Relaxed structures: Zn0.125Cd0.875Se/Zn0.1875Cd0.1875Mg0.625S0.125Se0.875 on Zn0.25Cd0.75Se(001)

Each layer is strained to the substrate's lattice, and an alloy is one quasirandom cell.

Bulk Zn0.1875Cd0.1875Mg0.625S0.125Se0.875, strained in its (001) plane (3 Cd, 10 Mg, 2 S, 14 Se and 3 Zn atoms), relaxed in r2SCAN+rVV10:
32
Lattice="8.4825 0 0 0 8.4825 0 0 0 11.3955" pbc="T T T"
Mg 4.242 0.001 0.655
Mg 4.244 4.233 0.651
Cd 8.474 4.222 0.695
Zn 8.479 8.481 0.689
Se 6.408 8.436 2.034
Se 2.071 0.014 2.063
Se 2.179 4.227 2.208
Se 6.295 4.29 2.179
Mg 2.176 2.066 3.623
Cd 6.31 2.073 3.603
Mg 2.119 6.416 3.591
Mg 6.364 6.415 3.592
Se 0.033 1.993 5.046
S 4.192 2.092 5.048
Se 4.256 6.4 5.049
Se 8.467 6.497 5.051
Mg 4.265 4.171 6.372
Cd 8.472 4.235 6.441
Zn 8.411 0.022 6.51
Mg 4.32 0.083 6.458
Se 2.072 0.019 7.764
S 6.418 0.074 7.816
Se 2.191 4.238 7.887
Se 6.309 4.154 7.939
Zn 6.377 2.013 9.205
Mg 2.116 6.41 9.228
Mg 6.371 6.454 9.169
Mg 2.095 2.091 9.258
Se 8.401 1.999 10.634
Se 4.311 2.095 10.592
Se 4.257 6.374 10.622
Se 8.473 6.467 10.656

A superlattice of the two layers (25 Cd, 15 Mg, 3 S, 45 Se and 8 Zn atoms), relaxed in r2SCAN:
96
Lattice="8.4825 0 0 0 8.4825 0 0 0 35.5215" pbc="T T T"
Cd 4.263 4.182 0.713
Zn 8.465 0.031 0.804
Cd 4.258 0.063 0.777
Cd 8.459 4.236 0.787
Se 2.016 0.012 2.195
Se 6.461 0.124 2.274
Se 2.144 4.241 2.276
Se 6.338 4.123 2.359
Cd 2.112 2.102 3.808
Zn 6.382 2.103 3.777
Cd 2.115 6.393 3.783
Cd 6.366 6.389 3.75
Se 4.364 2.108 5.224
Se 8.367 2.123 5.247
Se 4.247 6.364 5.329
Se 8.474 6.359 5.337
Cd 4.26 0.026 6.861
Cd 8.464 0.025 6.858
Cd 4.261 4.207 6.865
Cd 8.464 4.215 6.868
Se 2.118 0.005 8.414
Se 2.113 4.238 8.439
Se 6.364 8.48 8.446
Se 6.37 4.242 8.471
Cd 2.093 2.108 10.01
Cd 6.391 2.106 10.019
Cd 2.089 6.378 10.026
Cd 6.387 6.375 10.032
Se 4.243 2.133 11.536
Se 0 2.015 11.631
Se 4.246 6.347 11.572
Se 8.469 6.475 11.668
Cd 4.275 0.017 13.103
Zn 8.458 0.027 13.09
Cd 4.284 4.221 13.142
Cd 8.458 4.228 13.094
Se 2.01 0.009 14.478
Se 6.478 0.11 14.594
Se 2.111 4.237 14.632
Se 6.392 4.124 14.746
Cd 2.101 2.07 16.131
Zn 6.403 2.07 16.127
Cd 2.087 6.415 16.102
Cd 6.399 6.404 16.111
Se 4.359 2.103 17.541
Se 8.383 1.997 17.619
Se 4.233 6.36 17.632
Se 0.01 6.471 17.722
Mg 4.24 0.012 19.016
Mg 4.237 4.215 19.03
Zn 8.476 0.018 19.107
Cd 0.006 4.2 19.105
Se 2.086 0.032 20.449
Se 6.39 8.439 20.426
Se 2.195 4.22 20.608
Se 6.286 4.285 20.561
Mg 2.179 2.071 22.023
Cd 6.302 2.076 22.003
Mg 2.12 6.418 21.97
Mg 6.358 6.405 21.979
Se 0.034 1.995 23.439
Se 4.25 6.396 23.431
Se 8.467 6.5 23.426
S 4.185 2.094 23.45
Mg 4.308 0.076 24.839
Mg 4.252 4.174 24.767
Cd 8.469 4.243 24.833
Zn 8.406 0.018 24.903
Se 2.073 0.006 26.155
S 6.404 0.069 26.2
Se 2.189 4.234 26.284
Se 6.298 4.166 26.326
Zn 6.369 2.015 27.587
Mg 2.11 2.077 27.643
Mg 2.123 6.403 27.625
Mg 6.368 6.459 27.569
Se 8.406 1.999 29.002
Se 4.312 2.087 28.995
Se 4.258 6.378 29.023
Se 8.474 6.474 29.032
Mg 4.256 4.233 30.438
Zn 8.478 0.005 30.462
Cd 8.472 4.225 30.456
Mg 4.241 8.477 30.467
Se 6.421 8.429 31.828
Se 2.058 0.014 31.855
Se 2.173 4.232 31.968
Se 6.309 4.291 31.963
Mg 2.153 2.086 33.389
Cd 6.329 2.072 33.395
Mg 2.079 6.401 33.364
Mg 6.396 6.406 33.385
S 4.177 2.098 34.763
Se 4.242 6.388 34.757
Se 0.048 2.013 34.871
Se 8.471 6.486 34.889
